Relaxed point defects in TeTlScO6 (P321)

Each is one defect in a periodic cell, named by the atoms that it adds and removes. Nearby atoms may have rearranged, and its site needn't be the most stable one. Unless it was free, the lattice is the bulk crystal's, which may come from another functional.

Tl in place of one O atom (O53Sc9Te9Tl10, charge +2, atomic moments summing to 0.8 μB), loosely relaxed in r2SCAN:
81
Lattice="8.9277 0 -4.952 -4.4639 7.7316 -4.952 4.4639 7.7316 4.952" pbc="T T T"
Sc 5.638 9.758 -7.684
Sc 1.935 7.688 -7.575
Sc 5.831 5.507 -7.272
O 1.375 9.418 -6.497
O 4.45 4.183 -6.366
O 0.364 6.718 -6.352
O 7.425 9.534 -6.418
O 7.452 4.619 -6.317
O 3.19 6.964 -6.109
O 5.868 7.209 -6.116
O 4.407 9.487 -5.993
Tl 5.602 11.578 -5.329
Tl 7.257 2.897 -4.955
Tl 2.793 4.898 -4.952
Tl -1.036 7.645 -5.042
Te 4.454 7.814 -4.961
Tl 7.822 7.824 -4.97
Tl 2.503 10.542 -5.018
Tl 7.989 12.538 -4.642
O -2.877 8.517 -4.157
O 4.403 6.201 -3.931
O 5.836 8.523 -3.857
O 3.083 8.607 -3.9
O 7.909 0.977 -3.76
O 9.066 14.094 -3.74
O 2.956 3.122 -3.634
O 8.924 3.545 -3.558
O 5.682 3.605 -3.591
O 7.43 6.002 -3.592
O 0.232 8.759 -3.592
O 1.125 11.338 -3.611
O 10.042 11.38 -3.587
O -1.399 5.983 -3.495
O 1.389 5.991 -3.538
O 9.208 8.71 -3.51
O 7.416 10.768 -3.467
O 4.411 11.205 -3.455
O 5.908 13.568 -3.483
Sc 1.299 2.264 -2.558
Te 4.448 2.53 -2.59
Te 8.808 5.231 -2.581
Sc 1.34 13.21 -2.582
Te 0.008 5.173 -2.474
Sc 5.662 5.481 -2.46
Sc 1.849 7.764 -2.457
Te -0.082 10.3 -2.519
Sc 10.829 7.685 -2.435
Te 8.938 10.263 -2.413
Te 4.498 12.853 -2.395
Sc 5.763 9.883 -2.309
O 3.081 1.68 -1.555
O 4.44 4.1 -1.455
O 0.062 11.928 -1.506
O 1.235 4.123 -1.437
O 7.34 4.599 -1.392
O 0.269 6.747 -1.393
O 9.156 6.758 -1.412
O 1.293 9.521 -1.422
O 10.389 9.517 -1.438
O 2.968 12.333 -1.38
O 7.565 9.465 -1.341
O 5.695 11.805 -1.327
O -0.131 1.561 -1.224
O 1.375 14.676 -1.186
O 3.144 6.82 -1.144
O 5.82 7.066 -1.135
O 4.249 9.28 -1.105
O 12.025 6.869 -0.931
Tl 2.766 4.82 -0.037
Te 4.404 7.714 -0.009
Tl 7.769 7.677 0.022
Tl 2.733 10.626 0.024
O 4.332 6.148 1.084
O 5.819 8.425 1.063
O 3.082 8.565 1.075
O 9.274 8.708 1.274
O 7.611 5.918 1.426
O 1.368 5.982 1.384
O 4.421 11.301 1.413
O 2.837 3.207 1.472
Te 4.533 7.777 4.839

Tl in place of one O atom (O53Sc9Te9Tl10, charge +4, atomic moments summing to 0.8 μB), loosely relaxed in r2SCAN:
81
Lattice="8.9277 0 -4.952 -4.4639 7.7316 -4.952 4.4639 7.7316 4.952" pbc="T T T"
O 4.575 6.395 -8.646
Sc 5.641 9.744 -7.675
Sc 1.97 7.655 -7.631
Sc 5.828 5.527 -7.239
O 1.407 9.376 -6.554
O 4.427 4.179 -6.381
O 0.4 6.718 -6.394
O 7.38 9.648 -6.374
O 7.45 4.619 -6.287
O 5.859 7.298 -6.159
O 3.199 6.997 -6.123
O 4.386 9.564 -5.962
Tl 5.472 11.569 -5.222
Tl 7.257 2.879 -4.976
Tl 2.776 4.904 -4.951
Tl -1.01 7.632 -5.042
Te 4.45 7.828 -4.954
Tl 7.818 7.901 -5.019
Tl 2.406 10.476 -5.019
Tl 8.045 12.529 -4.633
O -2.853 8.538 -4.176
O 4.42 6.192 -3.963
O 5.824 8.55 -3.861
O 3.062 8.587 -3.898
O 7.96 1.042 -3.739
O 2.973 3.12 -3.639
O 5.723 3.601 -3.592
O 7.349 6.073 -3.643
O 0.214 8.765 -3.564
O 1.133 11.358 -3.601
O 10.031 11.386 -3.599
O -1.402 5.988 -3.472
O 1.388 5.996 -3.523
O 9.181 8.676 -3.487
O 7.392 10.795 -3.519
O 5.914 13.466 -3.543
O 8.99 3.622 -3.44
O 4.355 11.166 -3.419
Te 8.74 5.333 -2.69
Sc 1.313 2.258 -2.554
Te 4.468 2.504 -2.624
Sc 1.342 13.241 -2.591
Te 0.009 5.172 -2.458
Sc 5.62 5.482 -2.469
Te -0.095 10.327 -2.519
Sc 10.879 7.693 -2.424
Sc 1.844 7.771 -2.425
Te 8.932 10.263 -2.431
Te 4.487 12.838 -2.377
Sc 5.753 9.86 -2.282
O 3.114 1.644 -1.584
O 10.378 9.505 -1.458
O 0.011 11.978 -1.53
O 1.231 4.111 -1.418
O 4.501 4.051 -1.448
O 7.5 4.603 -1.413
O 9.24 6.607 -1.369
O 0.273 6.747 -1.368
O 1.257 9.546 -1.4
O 7.564 9.451 -1.368
O 2.957 12.344 -1.364
O 5.682 11.788 -1.318
O -0.16 1.54 -1.247
O 3.19 6.772 -1.178
O 1.378 14.661 -1.163
O 5.854 7.028 -1.108
O 4.234 9.246 -1.118
O 12.016 6.853 -0.859
Te 0.089 0.057 -0.097
Tl 2.793 4.794 -0.061
Te 4.404 7.694 -0.009
Tl 7.769 7.672 0.025
Tl 2.75 10.628 0.034
O 3.058 8.55 1.044
O 4.29 6.149 1.108
O 5.809 8.409 1.071
O 9.308 8.69 1.22
O 2.837 3.203 1.447
O 7.627 5.908 1.417
O 1.356 5.977 1.39
O 4.423 11.297 1.429

Te in place of one O atom (O53Sc9Te10Tl9, charge +2), loosely relaxed in r2SCAN:
81
Lattice="8.9277 0 -4.952 -4.4639 7.7316 -4.952 4.4639 7.7316 4.952" pbc="T T T"
Sc 5.742 5.516 -7.562
Sc 5.674 9.958 -7.538
Sc 1.818 7.687 -7.423
O 7.465 9.648 -6.486
O 4.495 4.277 -6.359
O 0.263 6.661 -6.353
O 1.372 9.498 -6.39
O 5.561 11.829 -6.36
O 4.382 9.277 -6.094
O 7.469 4.855 -5.958
O 3.063 6.888 -6.022
O 5.725 6.872 -5.994
Tl 8.422 8.367 -5.148
Tl 2.84 10.743 -5.067
Tl 2.784 4.775 -4.967
Tl -1.089 7.688 -4.967
Tl 7.19 12.487 -4.994
Te 4.328 7.78 -4.944
Tl 7.187 2.726 -4.733
Te 7.013 6.156 -4.522
O 5.817 8.346 -3.893
O 3.08 8.729 -3.896
O 8.812 13.777 -3.892
O 7.648 0.723 -3.802
O 4.189 6.227 -3.8
O -3.046 8.272 -3.776
O 4.761 1.01 -3.589
O 8.864 3.479 -3.572
O 1.425 5.935 -3.59
O 7.53 10.77 -3.596
O 1.283 11.316 -3.587
O 2.901 3.121 -3.502
O 5.57 3.676 -3.476
O 0.253 8.682 -3.534
O 4.502 11.212 -3.535
O 10.262 11.336 -3.464
O 5.883 13.615 -3.509
O -1.323 5.991 -3.366
O 9.368 8.779 -3.339
Te -0.026 10.357 -2.638
Te 4.407 2.529 -2.467
Te 8.909 5.224 -2.46
Sc 1.971 7.72 -2.531
Sc 5.813 9.894 -2.483
Te 4.48 12.809 -2.467
Sc 1.32 13.212 -2.488
Sc 1.257 2.208 -2.413
Te 0.125 5.192 -2.43
Sc 10.921 7.752 -2.354
Te 8.981 10.377 -2.376
Sc 5.323 5.509 -2.188
O 3.038 1.646 -1.46
O -0.051 11.921 -1.525
O 7.258 4.729 -1.435
O 0.572 6.684 -1.358
O 1.244 9.467 -1.379
O 7.589 9.566 -1.363
O 5.706 11.782 -1.395
O 2.966 12.281 -1.388
O 1.226 4.095 -1.345
O 4.305 4.061 -1.291
O 9.286 6.769 -1.307
O 10.393 9.593 -1.303
O 3.386 6.785 -1.237
O 5.964 7.206 -1.184
O -0.11 1.48 -1.055
O 12.148 6.77 -1.092
O 4.326 9.324 -1.126
O 1.452 14.691 -1.065
Tl 7.839 7.705 0.033
Te 4.521 7.769 -0.016
Tl 2.812 10.616 -0.001
Te 0.031 15.373 0.015
Tl 2.717 4.918 0.066
O 4.53 6.15 0.984
O 3.133 8.535 1.04
O 5.881 8.486 1.092
O 2.921 3.084 1.266
O 7.564 5.896 1.424
O 1.591 5.986 1.552
O 4.335 11.275 1.6

Te in place of one O atom (O53Sc9Te10Tl9, charge +4), loosely relaxed in r2SCAN:
81
Lattice="8.9277 0 -4.952 -4.4639 7.7316 -4.952 4.4639 7.7316 4.952" pbc="T T T"
Sc 5.558 10.002 -7.603
Sc 5.735 5.51 -7.444
Sc 1.931 7.671 -7.385
O 7.344 9.626 -6.518
O 4.537 4.129 -6.405
O 7.537 4.573 -6.415
O 1.415 9.475 -6.362
O 0.331 6.716 -6.33
O 5.52 11.816 -6.278
O 3.29 6.767 -6.143
O 5.993 6.988 -5.987
O 4.419 9.264 -6.023
Tl 2.85 4.747 -5.018
Te 4.498 7.665 -4.982
Tl -1.098 7.766 -5.014
Tl 7.694 8.223 -5.015
Tl 6.954 2.575 -4.903
Tl 7.268 12.544 -4.943
Te 8.777 5.28 -4.799
Tl 2.751 10.476 -4.822
O 8.8 3.534 -3.895
O 4.393 6.079 -3.914
O -3.025 8.386 -3.874
O 3.12 8.468 -3.894
O 8.901 13.834 -3.929
O 7.728 0.808 -3.773
O 5.827 8.335 -3.759
O 4.914 1.12 -3.653
O -1.446 5.918 -3.688
O 7.443 10.731 -3.656
O 1.457 5.998 -3.588
O 1.15 11.335 -3.575
O 2.994 3.192 -3.469
O 9.14 8.59 -3.508
O 0.247 8.698 -3.536
O 4.455 11.265 -3.506
O 5.928 13.629 -3.489
O 5.777 3.714 -3.421
Te -0.008 5.186 -2.762
Te 4.523 2.58 -2.475
Sc 10.844 7.623 -2.537
Sc 5.751 9.973 -2.45
Te -0.08 10.312 -2.549
Te 8.928 10.277 -2.53
Te 4.488 12.879 -2.45
Sc 1.342 13.208 -2.452
Sc 1.297 2.243 -2.389
Sc 1.898 7.75 -2.434
Sc 5.395 5.612 -2.245
Te 8.638 5.275 -1.835
O 10.349 9.416 -1.555
O 3.113 1.722 -1.498
O 0.18 6.701 -1.454
O -0.114 11.933 -1.505
O 1.23 9.483 -1.393
O 7.56 9.553 -1.408
O 5.711 11.829 -1.386
O 2.971 12.313 -1.398
O 4.433 4.123 -1.344
O 1.081 4.392 -1.188
O 3.398 6.752 -1.235
O 4.261 9.309 -1.176
O 1.43 14.795 -1.171
O -0.126 1.553 -1.098
O 12.071 6.858 -1.102
O 5.976 7.173 -1.063
O 9.322 6.826 -1.037
O 7.112 4.676 -0.933
Tl 2.732 10.619 -0.058
Te 4.487 7.814 -0.015
Te 0.04 15.426 -0.039
Tl 3.087 4.841 0.149
Tl 7.782 7.915 0.176
O 3.057 8.567 0.99
O 1.44 5.931 1.141
O 4.463 6.288 1.138
O 5.817 8.617 1.084
O 2.876 3.074 1.302
O 1.24 11.291 1.37
O 4.571 11.253 1.367
O 7.582 6.039 1.493

Te in place of one O atom (O53Sc9Te10Tl9, charge +6), loosely relaxed in r2SCAN:
81
Lattice="8.9277 0 -4.952 -4.4639 7.7316 -4.952 4.4639 7.7316 4.952" pbc="T T T"
O 4.413 6.458 -8.568
Sc 2.053 7.612 -7.77
Sc 5.677 9.727 -7.665
Sc 5.809 5.571 -7.26
O 1.492 9.319 -6.709
O 4.376 4.236 -6.416
O 0.472 6.713 -6.438
O 7.405 9.581 -6.402
O 7.437 4.683 -6.274
O 3.17 7.121 -6.152
O 5.833 7.4 -6.224
O 4.473 9.734 -5.821
Te 5.147 11.563 -5.085
Tl 7.281 2.94 -4.981
Tl 2.725 4.907 -4.991
Tl -0.995 7.632 -5.047
Te 4.457 7.849 -4.968
Tl 7.83 7.903 -4.996
Tl 2.059 10.227 -4.957
Tl 8.056 12.514 -4.638
O -2.849 8.549 -4.201
O 4.405 6.162 -4.089
O 3.088 8.565 -3.872
O 5.841 8.462 -3.821
O 5.706 13.248 -3.757
O 8.005 1.144 -3.728
O 2.984 3.154 -3.625
O 5.749 3.651 -3.564
O 0.311 8.819 -3.642
O 10.014 11.436 -3.612
O -1.395 6.021 -3.48
O 1.401 5.996 -3.518
O 7.282 6.02 -3.468
O 9.188 8.71 -3.486
O 7.361 10.792 -3.549
O 4.291 11.09 -3.48
O 1.145 11.375 -3.531
O 9.013 3.68 -3.358
Te 4.496 2.489 -2.686
Te 8.829 5.421 -2.709
Sc 1.289 13.253 -2.57
Sc 1.325 2.264 -2.545
Te 0.008 5.182 -2.457
Sc 5.405 5.555 -2.477
Te -0.098 10.311 -2.49
Sc 1.891 7.752 -2.37
Sc 10.922 7.782 -2.408
Te 8.916 10.303 -2.444
Sc 5.798 9.805 -2.256
Te 4.418 12.856 -2.329
O 3.167 1.582 -1.643
O 10.401 9.598 -1.493
O -0.047 11.978 -1.537
O 4.576 3.953 -1.387
O 1.211 4.107 -1.395
O 9.289 6.692 -1.406
O 0.287 6.767 -1.369
O 1.264 9.533 -1.391
O 5.646 11.768 -1.376
O -0.194 1.503 -1.303
O 3.376 6.65 -1.312
O 7.583 9.478 -1.347
O 2.927 12.307 -1.335
O 4.233 9.184 -1.174
O 5.945 6.975 -1.067
O 1.341 14.594 -1.087
O 8.039 4.496 -1.012
O 11.942 6.894 -0.775
Te 0.069 0.077 -0.09
Tl 2.807 4.758 -0.063
Te 4.441 7.665 -0.029
Tl 7.784 7.677 0.042
Tl 2.744 10.591 0.068
O 3.024 8.504 0.941
O 4.267 6.148 1.107
O 5.798 8.425 1.066
O 9.365 8.691 1.131
O 1.387 6.063 1.318
O 2.842 3.176 1.448
O 4.418 11.302 1.436
O 7.575 5.926 1.48

Te in place of one O atom (O53Sc9Te10Tl9, charge -2), loosely relaxed in r2SCAN:
81
Lattice="8.9277 0 -4.952 -4.4639 7.7316 -4.952 4.4639 7.7316 4.952" pbc="T T T"
Sc 5.678 9.821 -7.554
Sc 1.989 7.766 -7.368
Sc 5.798 5.48 -7.346
O 7.436 4.598 -6.352
O 4.193 9.014 -6.378
O 1.32 9.485 -6.364
O 7.502 9.456 -6.427
O 4.559 4.139 -6.288
O 0.348 6.764 -6.188
O 3.217 6.689 -6.092
O 5.911 7.04 -6.053
Te 5.316 11.715 -5.479
Tl -1.115 7.712 -4.975
Te 4.441 7.717 -5.019
Tl 7.83 7.814 -4.965
Tl 2.69 10.677 -4.962
Tl 7.213 2.917 -4.937
Tl 2.864 4.815 -4.885
Tl 7.712 12.547 -4.728
O -3.023 8.489 -4.042
O 3.07 8.481 -3.961
O 5.765 8.602 -3.964
O 7.625 0.838 -3.943
O 4.412 6.182 -3.888
O 9.009 14.009 -3.85
O 7.433 6.016 -3.729
O 2.942 3.079 -3.571
O 8.885 3.536 -3.592
O 5.622 3.592 -3.561
O 0.239 8.756 -3.574
O 9.251 8.793 -3.58
O 1.109 11.357 -3.579
O 4.762 0.948 -3.534
O -1.402 5.987 -3.491
O 1.401 5.951 -3.513
O 10.071 11.369 -3.55
O -1.601 10.951 -3.429
O 3.188 13.645 -3.434
O 7.414 10.797 -3.344
O 5.952 13.693 -3.263
O 4.473 11.196 -3.121
Te 8.798 5.27 -2.634
Sc 1.267 2.253 -2.527
Te 4.432 2.528 -2.498
Te 0.004 5.167 -2.463
Sc 5.645 5.508 -2.456
Sc 1.87 7.728 -2.498
Sc 10.799 7.709 -2.489
Te -0.028 10.303 -2.489
Sc 1.366 13.188 -2.512
Te 8.949 10.271 -2.392
Sc 5.794 9.866 -2.295
Te 4.567 12.882 -2.245
O 7.265 4.762 -1.579
O 9.067 6.905 -1.583
O 3.023 1.757 -1.439
O 1.223 4.119 -1.417
O 4.388 4.159 -1.448
O 0.283 6.738 -1.405
O 1.369 9.479 -1.44
O 10.401 9.492 -1.428
O 0.164 11.869 -1.378
O 7.617 9.44 -1.285
O 2.973 12.418 -1.26
O -0.109 1.597 -1.183
O 5.827 7.168 -1.199
O 1.384 14.753 -1.193
O 3.15 6.846 -1.122
O 12.084 6.869 -1.144
O 4.259 9.302 -1.067
O 5.733 11.808 -1.149
Tl 2.778 4.812 -0.014
Te 4.438 7.724 -0.007
Tl 2.706 10.628 0.021
Tl 7.831 7.638 0.069
O 4.451 6.132 1.036
O 5.847 8.443 1.068
O 3.135 8.55 1.108
O 1.365 6.012 1.306
O 4.41 11.286 1.433
Te 4.464 7.769 4.82

Te in place of one O atom (O53Sc9Te10Tl9, charge +3, atomic moments summing to 0.8 μB), loosely relaxed in r2SCAN:
81
Lattice="8.9277 0 -4.952 -4.4639 7.7316 -4.952 4.4639 7.7316 4.952" pbc="T T T"
Sc 5.586 9.989 -7.568
Sc 5.767 5.517 -7.462
Sc 1.901 7.68 -7.394
O 7.551 4.577 -6.466
O 7.351 9.628 -6.474
O 4.559 4.163 -6.385
O 0.302 6.721 -6.352
O 1.399 9.489 -6.356
O 5.518 11.832 -6.289
O 3.187 6.785 -6.113
O 4.358 9.273 -6.053
O 5.862 6.961 -6.032
Tl 2.851 4.739 -5.036
Te 4.441 7.677 -4.996
Tl -1.1 7.769 -5.01
Tl 7.708 8.128 -4.956
Tl 6.996 2.602 -4.852
Tl 7.277 12.527 -4.93
Te 8.809 5.277 -4.834
Tl 2.736 10.493 -4.819
O 8.83 3.505 -3.888
O 4.353 6.094 -3.911
O -3.033 8.385 -3.872
O 3.058 8.484 -3.915
O 8.896 13.828 -3.921
O 7.705 0.774 -3.789
O 5.72 8.379 -3.77
O -1.416 5.908 -3.721
O 4.896 1.131 -3.634
O 1.475 5.969 -3.649
O 7.466 10.763 -3.605
O 1.13 11.324 -3.561
O 2.987 3.194 -3.463
O 0.232 8.692 -3.526
O 4.455 11.264 -3.517
O 5.912 13.633 -3.506
O 5.757 3.74 -3.401
O 9.243 8.672 -3.429
Te 0.022 5.152 -2.803
Te 4.511 2.593 -2.463
Sc 1.891 7.726 -2.455
Sc 10.85 7.665 -2.516
Sc 5.768 9.975 -2.463
Te -0.091 10.295 -2.514
Te 8.964 10.3 -2.487
Te 4.482 12.876 -2.46
Sc 1.34 13.198 -2.454
Sc 1.298 2.238 -2.381
Sc 5.363 5.636 -2.26
Te 8.633 5.28 -1.871
O 3.107 1.734 -1.475
O 0.248 6.625 -1.528
O 10.385 9.463 -1.471
O -0.094 11.923 -1.477
O 1.26 9.465 -1.406
O 7.571 9.585 -1.374
O 5.7 11.834 -1.397
O 2.968 12.301 -1.412
O 4.424 4.139 -1.335
O 1.108 4.329 -1.213
O 3.411 6.77 -1.245
O 4.289 9.332 -1.155
O 1.435 14.763 -1.152
O -0.105 1.523 -1.106
O 9.314 6.827 -1.061
O 12.081 6.835 -1.11
O 5.987 7.191 -1.084
O 7.115 4.688 -0.954
Tl 2.712 10.602 -0.063
Te 4.501 7.82 -0.019
Te 0.037 15.411 -0.036
Tl 3.084 4.834 0.159
Tl 7.792 7.919 0.166
O 3.085 8.56 1.003
O 1.456 5.971 1.114
O 4.495 6.273 1.107
O 5.835 8.597 1.096
O 2.877 3.079 1.328
O 4.578 11.215 1.337
O 1.266 11.311 1.389
O 7.573 6.03 1.477

Te in place of one O atom (O53Sc9Te10Tl9, charge +5, atomic moments summing to 0.9 μB), loosely relaxed in r2SCAN:
81
Lattice="8.9277 0 -4.952 -4.4639 7.7316 -4.952 4.4639 7.7316 4.952" pbc="T T T"
Sc 5.573 9.927 -7.611
Sc 5.712 5.522 -7.411
Sc 1.933 7.667 -7.394
O 7.357 9.624 -6.55
O 4.518 4.123 -6.401
O 0.323 6.715 -6.363
O 1.437 9.48 -6.394
O 7.532 4.574 -6.346
O 3.304 6.761 -6.164
O 5.631 11.75 -6.249
O 6.006 7.001 -5.957
O 4.449 9.271 -5.993
Tl 2.832 4.738 -5.017
Tl -1.078 7.739 -5.022
Te 4.486 7.656 -4.968
Tl 7.65 8.34 -4.966
Tl 6.937 2.552 -4.863
Tl 2.745 10.479 -4.85
Tl 7.337 12.543 -4.909
Te 8.714 5.359 -4.828
O 4.356 6.063 -3.918
O -2.975 8.342 -3.871
O 3.098 8.459 -3.909
O 8.921 13.838 -3.931
O 7.801 0.846 -3.702
O 4.908 1.116 -3.68
O 8.759 3.663 -3.7
O -1.447 5.891 -3.652
O 5.803 8.299 -3.71
O 7.449 10.702 -3.674
O 1.446 5.999 -3.559
O 10.171 11.306 -3.56
O 1.153 11.356 -3.62
O 5.742 3.71 -3.471
O 9.155 8.601 -3.517
O 0.255 8.694 -3.546
O 4.438 11.255 -3.532
O 5.912 13.637 -3.531
O 2.969 3.204 -3.443
Te 0.001 5.166 -2.746
Te -0.071 10.324 -2.583
Te 4.518 2.578 -2.485
Sc 10.876 7.662 -2.541
Te 8.935 10.268 -2.518
Te 4.481 12.876 -2.484
Sc 1.328 13.226 -2.47
Sc 1.314 2.196 -2.383
Sc 1.909 7.776 -2.433
Sc 5.74 9.969 -2.444
Sc 5.405 5.614 -2.275
Te 8.812 5.167 -1.927
O 3.131 1.705 -1.498
O 10.353 9.415 -1.54
O -0.108 11.945 -1.538
O 0.144 6.704 -1.398
O 1.232 9.507 -1.417
O 7.555 9.532 -1.41
O 5.706 11.836 -1.412
O 2.966 12.334 -1.414
O 4.475 4.117 -1.34
O 7.197 4.659 -1.152
O 3.369 6.734 -1.219
O 9.307 6.796 -1.165
O 4.246 9.292 -1.193
O 1.413 14.837 -1.2
O 1.055 4.402 -1.115
O -0.119 1.615 -1.022
O 12.046 6.906 -1.049
O 5.954 7.128 -1.024
Tl 2.717 10.639 -0.073
Te 4.467 7.811 -0.011
Te 0.049 15.441 -0.023
Tl 3.073 4.841 0.126
Tl 7.782 7.88 0.146
O 3.045 8.607 0.974
O 5.809 8.603 1.077
O 1.367 5.907 1.246
O 4.374 6.311 1.183
O 2.873 3.077 1.269
O 7.57 6.013 1.436
O 4.568 11.231 1.403

Te in place of one Sc atom (O54Sc8Te10Tl9, charge +3), loosely relaxed in r2SCAN:
81
Lattice="8.9277 0 -4.952 -4.4639 7.7316 -4.952 4.4639 7.7316 4.952" pbc="T T T"
Sc 5.775 5.527 -7.455
Sc 1.864 7.743 -7.42
Sc 5.696 9.896 -7.393
O 4.518 4.194 -6.429
O 7.555 9.431 -6.386
O 1.396 9.532 -6.356
O 5.712 11.816 -6.354
O 7.455 4.666 -6.299
O 0.263 6.725 -6.33
O 3.108 6.848 -6.001
O 5.864 7.055 -6.024
O 4.291 9.279 -5.913
Tl -1.19 7.69 -5.052
Tl 2.862 4.744 -5.02
Tl 2.779 10.704 -4.972
Tl 7.248 2.88 -4.937
Te 4.435 7.658 -4.915
Tl 7.224 12.575 -4.936
Tl 7.74 7.779 -4.831
O 4.356 6.098 -3.852
O -3.038 8.379 -3.862
O 8.832 13.875 -3.869
O 7.645 0.857 -3.82
O 5.757 8.416 -3.782
O 2.998 8.488 -3.697
O 5.699 3.612 -3.551
O 9.249 8.742 -3.604
O -1.526 10.737 -3.581
O 7.457 10.844 -3.584
O 1.182 11.283 -3.567
O 4.739 1.01 -3.539
O 2.958 3.154 -3.537
O 8.916 3.502 -3.493
O -1.32 5.997 -3.497
O 7.57 5.956 -3.544
O 1.476 6.087 -3.453
O 0.326 8.616 -3.526
O 4.43 11.273 -3.517
O 5.832 13.697 -3.514
Sc 1.31 2.233 -2.458
Te 4.474 2.593 -2.484
Te 8.962 5.135 -2.472
Sc 5.788 5.49 -2.48
Te 1.749 7.734 -2.464
Sc 10.827 7.717 -2.497
Sc 5.797 10.014 -2.474
Te -0.046 10.299 -2.492
Te 8.976 10.312 -2.524
Te 4.438 12.893 -2.467
Sc 1.255 13.227 -2.522
Te 0.001 5.155 -2.42
O 1.454 9.386 -1.476
O 10.369 9.514 -1.467
O 3.076 1.797 -1.413
O 1.244 4.172 -1.377
O 4.459 4.212 -1.419
O 7.443 4.651 -1.397
O 9.227 6.73 -1.429
O 0.347 6.841 -1.388
O 7.586 9.509 -1.449
O 0.01 11.859 -1.421
O 5.678 11.875 -1.389
O 2.918 12.341 -1.414
O 3.025 6.995 -1.25
O -0.086 1.576 -1.083
O 12.071 6.854 -1.104
O 5.813 7.064 -1.141
O 4.374 9.377 -1.104
O 1.357 14.744 -1.147
Tl 2.815 4.766 0.02
Tl 7.844 7.731 -0.022
Te 13.375 7.719 -0.006
Te 4.482 7.815 -0.03
Tl 2.87 10.704 0.028
O 4.317 6.185 0.97
O 5.881 8.457 1.079
O 3.151 8.627 1.055
O 1.436 5.911 1.408
O 7.508 5.97 1.423
O 1.289 11.354 1.372
O 4.56 11.356 1.414

Te in place of one Sc atom (O54Sc8Te10Tl9, charge +1), loosely relaxed in r2SCAN:
81
Lattice="8.9277 0 -4.952 -4.4639 7.7316 -4.952 4.4639 7.7316 4.952" pbc="T T T"
Sc 5.732 9.961 -7.457
Sc 5.75 5.499 -7.445
Sc 1.874 7.743 -7.422
O 4.477 4.185 -6.4
O 1.408 9.531 -6.392
O 7.527 9.486 -6.399
O 5.691 11.854 -6.365
O 7.418 4.617 -6.316
O 0.281 6.729 -6.326
O 4.378 9.293 -6.08
O 3.138 6.864 -6.038
O 5.87 7.011 -6.033
Tl 2.834 4.801 -4.978
Tl -1.153 7.704 -4.991
Te 4.459 7.74 -4.975
Tl 2.817 10.693 -4.994
Tl 7.237 2.879 -4.945
Tl 7.78 7.764 -4.912
Tl 7.22 12.572 -4.941
O -3.056 8.407 -3.862
O 5.836 8.451 -3.855
O 3.124 8.684 -3.92
O 8.829 13.884 -3.862
O 7.619 0.861 -3.846
O 4.327 6.207 -3.831
O 4.744 1.009 -3.557
O 5.683 3.627 -3.576
O 9.223 8.738 -3.584
O -1.512 10.812 -3.597
O 7.428 10.852 -3.568
O 1.216 11.309 -3.551
O 10.171 11.34 -3.568
O 2.96 3.143 -3.542
O 8.908 3.549 -3.526
O 1.384 5.925 -3.526
O -1.376 5.951 -3.513
O 7.542 5.979 -3.533
O 0.276 8.691 -3.531
O 4.467 11.286 -3.513
O 5.858 13.693 -3.504
Te 4.475 2.589 -2.495
Te 8.935 5.164 -2.477
Sc 5.755 5.511 -2.489
Te 1.85 7.724 -2.482
Sc 10.812 7.728 -2.481
Sc 5.762 9.976 -2.465
Te -0.036 10.337 -2.488
Te 8.94 10.308 -2.509
Sc 1.309 13.209 -2.468
Sc 1.315 2.229 -2.448
Te -0.025 5.105 -2.446
Te 4.471 12.886 -2.446
O 3.092 1.781 -1.417
O 1.226 4.138 -1.378
O 4.476 4.196 -1.435
O 7.424 4.64 -1.407
O 9.212 6.735 -1.407
O 0.284 6.759 -1.414
O 1.372 9.511 -1.414
O 7.553 9.498 -1.444
O 10.332 9.509 -1.448
O -0.03 11.919 -1.427
O 5.69 11.851 -1.375
O 2.964 12.328 -1.381
O -0.09 1.567 -1.087
O 12.057 6.869 -1.087
O 5.871 7.027 -1.089
O 4.349 9.269 -1.113
O 1.382 14.752 -1.112
O 3.148 6.806 -1.04
Tl 2.825 4.805 0.023
Te 4.49 7.733 0.026
Tl 7.833 7.727 -0.004
Te 13.376 7.722 -0.002
Tl 2.825 10.635 0.02
O 4.4 6.168 1.121
O 5.891 8.462 1.092
O 3.158 8.592 1.092
O 1.403 5.95 1.416
O 7.545 5.962 1.444
O 4.471 11.254 1.443
